Relaxed point defects in CaZrMn4Si4 (P4/mmm)

Each is one defect in a periodic cell, named by the atoms that it adds and removes. Nearby atoms may have rearranged, and its site needn't be the most stable one. Unless it was free, the lattice is the bulk crystal's, which may come from another functional.

One Zr vacancy (Ca8Mn32Si32Zr7), relaxed in r2SCAN:
79
Lattice="-7.635 -7.635 0 0 7.635 10.4931 -15.27 15.27 20.9862" pbc="T T T"
Si -7.63 -3.823 4.077
Si -3.816 -0.002 4.077
Zr -9.544 -1.909 5.247
Zr -5.726 -1.881 5.247
Zr -5.726 1.909 5.247
Zr -1.936 1.909 5.247
Si -7.636 -0.001 6.416
Si -3.816 3.819 6.416
Mn -11.445 -1.914 7.807
Mn -7.642 -1.903 7.807
Mn -9.538 -0.007 7.807
Mn -5.726 -0.003 7.798
Mn -7.638 1.909 7.798
Mn -3.815 1.909 7.798
Mn -5.726 3.82 7.798
Mn -1.914 3.825 7.807
Si -9.533 1.909 9.223
Si -5.726 1.909 9.215
Si -5.726 5.715 9.223
Si -1.909 5.726 9.228
Ca -11.456 0.003 10.491
Ca -7.632 3.814 10.495
Si -13.361 1.909 11.772
Si -9.555 1.909 11.763
Si -9.544 5.726 11.758
Si -5.726 5.737 11.763
Mn -13.361 3.82 13.188
Mn -9.549 3.825 13.18
Mn -11.445 5.721 13.18
Mn -7.642 5.732 13.18
Mn -9.538 7.628 13.18
Mn -5.726 7.632 13.188
Mn -7.638 9.544 13.188
Mn -3.815 9.544 13.188
Si -15.272 3.819 14.571
Si -11.451 3.819 14.571
Si -11.458 7.64 14.57
Si -7.637 7.633 14.571
Zr -17.179 5.726 15.74
Zr -13.361 5.699 15.74
Zr -9.516 9.544 15.74
Si -15.265 7.64 16.91
Si -11.458 7.64 16.91
Si -11.458 11.447 16.91
Si -7.636 11.454 16.909
Mn -19.08 5.732 18.3
Mn -15.277 5.721 18.3
Mn -17.184 7.628 18.3
Mn -13.361 7.618 18.291
Mn -15.287 9.544 18.291
Mn -11.435 9.544 18.291
Mn -13.361 11.47 18.291
Mn -9.538 11.46 18.3
Si -17.19 9.544 19.717
Si -13.361 9.544 19.683
Si -13.361 13.372 19.717
Si -9.544 13.361 19.721
Ca -22.902 7.638 20.988
Ca -19.091 7.638 20.988
Ca -15.267 7.638 20.984
Ca -19.091 11.449 20.988
Ca -15.267 11.449 20.984
Ca -11.456 11.449 20.984
Si -20.996 9.544 22.29
Si -17.168 9.544 22.256
Si -17.179 13.361 22.251
Si -13.361 13.35 22.256
Mn -20.996 11.47 23.682
Mn -17.173 11.46 23.673
Mn -19.08 13.367 23.673
Mn -15.277 13.356 23.673
Mn -17.184 15.263 23.673
Mn -13.361 15.253 23.682
Mn -15.287 17.179 23.682
Mn -11.435 17.179 23.682
Si -19.093 11.447 25.063
Si -15.265 15.275 25.063
Si -19.086 15.269 27.402
Si -15.265 19.082 27.403

One Ca vacancy (Ca7Mn32Si32Zr8), relaxed in r2SCAN:
79
Lattice="-7.635 -7.635 0 0 7.635 10.4931 -15.27 15.27 20.9862" pbc="T T T"
Ca -3.818 -3.817 0
Si -7.635 -3.816 4.076
Si -3.819 0 4.076
Zr -5.724 -1.911 5.235
Si -7.635 0 6.397
Si -3.817 3.817 6.42
Mn -11.438 -1.909 7.816
Mn -7.635 -1.901 7.786
Mn -9.536 0 7.786
Mn -5.734 0 7.786
Mn -7.635 1.901 7.786
Mn -3.832 1.909 7.816
Mn -5.726 3.803 7.816
Mn -1.909 3.832 7.816
Si -9.492 1.857 9.246
Si -5.778 1.857 9.246
Si -5.726 5.726 9.225
Si -1.857 5.778 9.246
Ca -11.452 3.817 10.493
Ca -7.635 3.802 10.493
Ca -7.635 7.635 10.493
Ca -3.802 7.635 10.493
Si -9.492 1.857 11.74
Si -13.361 1.909 11.762
Si -9.544 5.726 11.762
Si -5.726 5.726 11.762
Mn -13.361 3.832 13.17
Mn -9.544 3.803 13.17
Mn -11.467 5.726 13.17
Mn -7.635 5.722 13.177
Mn -9.548 7.635 13.177
Mn -5.722 7.635 13.177
Mn -7.635 9.548 13.177
Mn -3.803 9.544 13.17
Si -15.27 3.816 14.569
Si -11.452 3.817 14.566
Si -11.451 7.635 14.569
Si -7.635 7.635 14.553
Zr -9.546 5.724 15.729
Zr -9.546 9.546 15.729
Zr -5.724 9.546 15.729
Zr -17.181 5.724 15.751
Zr -13.359 5.724 15.751
Zr -13.359 9.546 15.751
Si -15.27 7.635 16.927
Si -11.454 7.635 16.91
Si -11.452 11.452 16.914
Si -7.635 11.454 16.91
Mn -19.102 5.726 18.309
Mn -15.27 5.722 18.302
Mn -17.183 7.635 18.302
Mn -13.357 7.635 18.302
Mn -15.27 9.548 18.302
Mn -11.438 9.544 18.309
Mn -9.544 11.438 18.309
Mn -13.361 11.467 18.309
Si -17.179 9.544 19.718
Si -13.361 9.544 19.718
Si -13.413 13.413 19.739
Si -9.544 13.361 19.718
Ca -15.27 11.468 20.986
Ca -11.468 15.27 20.986
Si -21.048 9.492 22.233
Si -17.127 13.413 22.233
Si -13.413 13.413 22.233
Si -17.179 9.544 22.255
Mn -20.996 11.438 23.663
Mn -17.179 11.467 23.663
Mn -19.073 13.361 23.663
Mn -15.27 13.369 23.693
Mn -17.171 15.27 23.693
Mn -13.369 15.27 23.693
Mn -15.27 17.171 23.693
Mn -11.467 17.179 23.663
Si -19.087 11.452 25.059
Si -15.27 15.27 25.083
Zr -17.181 17.181 26.244
Si -19.086 15.27 27.403
Si -15.27 19.086 27.403

One Mn vacancy (Ca8Mn31Si32Zr8, net moment 1.6 μB), relaxed in r2SCAN:
79
Lattice="-7.635 -7.635 0 0 7.635 10.4931 -15.27 15.27 20.9862" pbc="T T T"
Si -7.635 -3.956 4.009
Si -3.842 0.004 4.089
Zr -9.537 -1.922 5.24
Zr -5.73 1.909 5.25
Zr -1.925 1.909 5.255
Si -7.635 0 6.421
Si -3.826 3.817 6.425
Mn -11.452 -1.909 7.804
Mn -7.635 -1.922 7.789
Mn -9.537 0 7.811
Mn -5.733 0 7.811
Mn -7.635 1.909 7.812
Mn -3.825 1.909 7.812
Mn -5.733 3.817 7.811
Mn -1.901 3.811 7.788
Si -9.539 1.909 9.24
Si -5.731 1.909 9.24
Si -5.731 5.732 9.22
Si -1.904 5.721 9.22
Ca -11.452 3.819 10.494
Ca -7.635 3.808 10.516
Ca -3.818 3.819 10.494
Ca -3.817 7.634 10.494
Si -13.361 1.909 11.767
Si -9.569 1.909 11.802
Si -9.536 5.739 11.763
Si -5.734 5.739 11.763
Mn -13.369 3.82 13.185
Mn -9.58 3.829 13.181
Mn -11.452 5.726 13.186
Mn -7.635 5.698 13.209
Mn -9.536 7.632 13.185
Mn -5.734 7.632 13.185
Mn -7.635 9.544 13.188
Mn -3.84 9.544 13.19
Si -15.27 3.824 14.573
Si -11.477 3.814 14.582
Si -11.428 7.639 14.582
Si -7.635 7.629 14.573
Zr -13.368 5.739 15.734
Zr -13.345 9.544 15.748
Zr -9.54 9.544 15.743
Si -15.27 7.648 16.871
Si -11.444 7.636 16.918
Si -11.444 11.452 16.918
Si -7.635 11.453 16.914
Mn -19.087 5.726 18.297
Mn -15.27 5.739 18.282
Mn -17.171 7.641 18.281
Mn -13.369 7.641 18.281
Mn -15.27 9.544 18.295
Mn -11.445 9.544 18.305
Mn -13.369 11.446 18.281
Mn -9.537 11.452 18.304
Si -17.177 9.544 19.712
Si -13.363 9.544 19.712
Si -13.366 13.356 19.713
Si -9.539 13.367 19.713
Ca -15.27 7.642 20.989
Ca -15.27 11.446 20.989
Ca -15.27 15.279 21.01
Ca -11.453 15.269 20.987
Si -20.971 9.544 22.295
Si -17.179 9.544 22.26
Si -17.171 13.349 22.256
Si -13.369 13.349 22.256
Mn -20.96 11.464 23.674
Mn -17.171 11.455 23.678
Mn -19.087 13.361 23.679
Mn -15.27 13.389 23.702
Mn -17.215 15.259 23.674
Mn -13.325 15.259 23.674
Mn -11.43 17.179 23.683
Si -15.27 15.408 24.995
Si -19.063 11.449 25.075
Zr -21.003 13.348 26.227
Zr -17.172 13.374 26.227
Si -19.096 15.271 27.411
Si -15.27 19.074 27.364

One Si vacancy (Ca8Mn32Si31Zr8, net moment 3.6 μB), relaxed in r2SCAN:
79
Lattice="-7.635 -7.635 0 0 7.635 10.4931 -15.27 15.27 20.9862" pbc="T T T"
Si -7.658 -3.794 4.108
Si -3.817 -0.001 4.067
Zr -9.544 -1.909 5.255
Zr -5.726 -1.903 5.254
Zr -1.915 1.909 5.254
Si -7.64 -0.005 6.408
Si -3.812 3.823 6.408
Mn -11.45 -1.915 7.812
Mn -7.637 -1.903 7.812
Mn -9.538 -0.002 7.812
Mn -5.726 -0.017 7.776
Mn -7.652 1.909 7.776
Mn -3.8 1.909 7.776
Mn -5.726 3.835 7.776
Mn -1.915 3.82 7.812
Si -5.726 1.909 9.106
Si -9.542 1.909 9.226
Si -5.726 5.725 9.226
Si -1.909 5.726 9.235
Ca -11.455 0.002 10.489
Ca -7.592 3.774 10.503
Si -9.544 5.726 11.743
Si -13.361 1.909 11.769
Si -9.551 1.909 11.752
Si -5.726 5.733 11.752
Mn -13.361 3.825 13.179
Mn -9.54 3.827 13.175
Mn -11.443 5.73 13.175
Mn -7.644 5.723 13.175
Mn -9.547 7.626 13.175
Mn -5.726 7.628 13.179
Mn -7.642 9.544 13.179
Mn -3.81 9.544 13.179
Si -15.271 3.818 14.56
Si -11.452 3.818 14.56
Si -11.429 7.612 14.602
Si -7.636 7.634 14.56
Zr -17.179 5.726 15.748
Zr -13.361 5.72 15.747
Zr -13.361 9.544 15.746
Zr -9.538 9.544 15.747
Zr -5.726 9.544 15.714
Si -15.273 7.632 16.931
Si -11.45 7.632 16.931
Si -11.45 11.455 16.931
Si -7.64 11.458 16.901
Mn -19.085 5.732 18.305
Mn -15.272 5.72 18.305
Mn -17.185 7.633 18.305
Mn -13.361 7.631 18.302
Mn -15.274 9.544 18.302
Mn -11.449 9.544 18.302
Mn -13.361 11.456 18.302
Mn -9.538 11.455 18.305
Si -17.18 9.544 19.719
Si -13.361 9.544 19.715
Si -13.361 13.363 19.719
Si -9.544 13.361 19.729
Ca -15.268 7.637 20.982
Ca -22.862 7.678 20.996
Ca -19.131 7.678 20.996
Ca -19.131 11.409 20.996
Ca -15.268 11.45 20.982
Ca -11.455 11.45 20.982
Si -17.172 9.544 22.246
Si -17.179 13.361 22.236
Si -13.361 13.354 22.246
Mn -20.996 11.46 23.714
Mn -17.182 11.462 23.669
Mn -19.078 13.358 23.669
Mn -15.279 13.365 23.669
Mn -17.175 15.261 23.669
Mn -13.361 15.263 23.714
Mn -15.277 17.179 23.714
Mn -11.445 17.179 23.714
Si -19.064 11.476 25.095
Si -15.293 15.247 25.095
Si -19.082 15.265 27.394
Si -15.273 19.09 27.425
